Relaxed crystal structures

CuMg9O10 (C2/m), relaxed in r2SCAN:
{"group": "C2/m", "cell": {"a": 12.826, "b": 2.993, "c": 9.899, "beta": 101.32}, "sites": [["Cu", "2a", 0, 0, 0], ["Mg", "2d", 0, 0.5, 0.5], ["Mg", "4i", 0.1009, 0, 0.3022], ["Mg", "4i", 0.1995, 0, 0.6004], ["Mg", "4i", 0.3023, 0, 0.898], ["Mg", "4i", 0.403, 0, 0.2004], ["O", "4i", 0.0498, 0, 0.6493], ["O", "4i", 0.1468, 0, 0.9523], ["O", "4i", 0.2517, 0, 0.2484], ["O", "4i", 0.3491, 0, 0.5487], ["O", "4i", 0.4468, 0, 0.8408]]}

Sr2CuO3 (Immm), relaxed in r2SCAN:
{"group": "Immm", "cell": {"a": 3.51, "b": 3.915, "c": 12.639}, "sites": [["Cu", "2a", 0, 0, 0], ["Sr", "4i", 0, 0, 0.3528], ["O", "4i", 0, 0, 0.1544], ["O", "2d", 0, 0.5, 0]]}

La2CuO4 (I4/mmm), relaxed in r2SCAN:
{"group": "I4/mmm", "cell": {"a": 3.991, "c": 12.625}, "sites": [["Cu", "2a", 0, 0, 0], ["La", "4e", 0, 0, 0.3515], ["O", "4c", 0, 0.5, 0], ["O", "4d", 0, 0.5, 0.25]]}

La2CuO4 (Cmce), relaxed in r2SCAN:
{"group": "Cmce", "cell": {"a": 5.313, "b": 13.168, "c": 5.446}, "sites": [["Cu", "4a", 0, 0, 0], ["La", "8f", 0, 0.3611, 0.0111], ["O", "8e", 0.25, 0.0089, 0.25], ["O", "8f", 0, 0.1858, 0.9495]]}

BaCu2O3 (Cmmm), relaxed in r2SCAN:
{"group": "Cmmm", "cell": {"a": 3.969, "b": 11.589, "c": 3.894}, "sites": [["Cu", "4i", 0, 0.1643, 0], ["Ba", "2c", 0.5, 0, 0.5], ["O", "2a", 0, 0, 0], ["O", "4i", 0, 0.3264, 0]]}

Y2CuO4 (Cmce), relaxed in PBEsol:
{"group": "Cmce", "cell": {"a": 11.695, "b": 5.417, "c": 5.415}, "sites": [["Cu", "4a", 0, 0, 0], ["Y", "8d", 0.3467, 0, 0], ["O", "8f", 0, 0.2915, 0.209], ["O", "8e", 0.25, 0.2422, 0.25]]}

Y2CuO4 (Cmce), relaxed in r2SCAN:
{"group": "Cmce", "cell": {"a": 11.766, "b": 5.454, "c": 5.451}, "sites": [["Cu", "4a", 0, 0, 0], ["Y", "8d", 0.3467, 0, 0], ["O", "8f", 0, 0.2942, 0.2064], ["O", "8e", 0.25, 0.2416, 0.25]]}
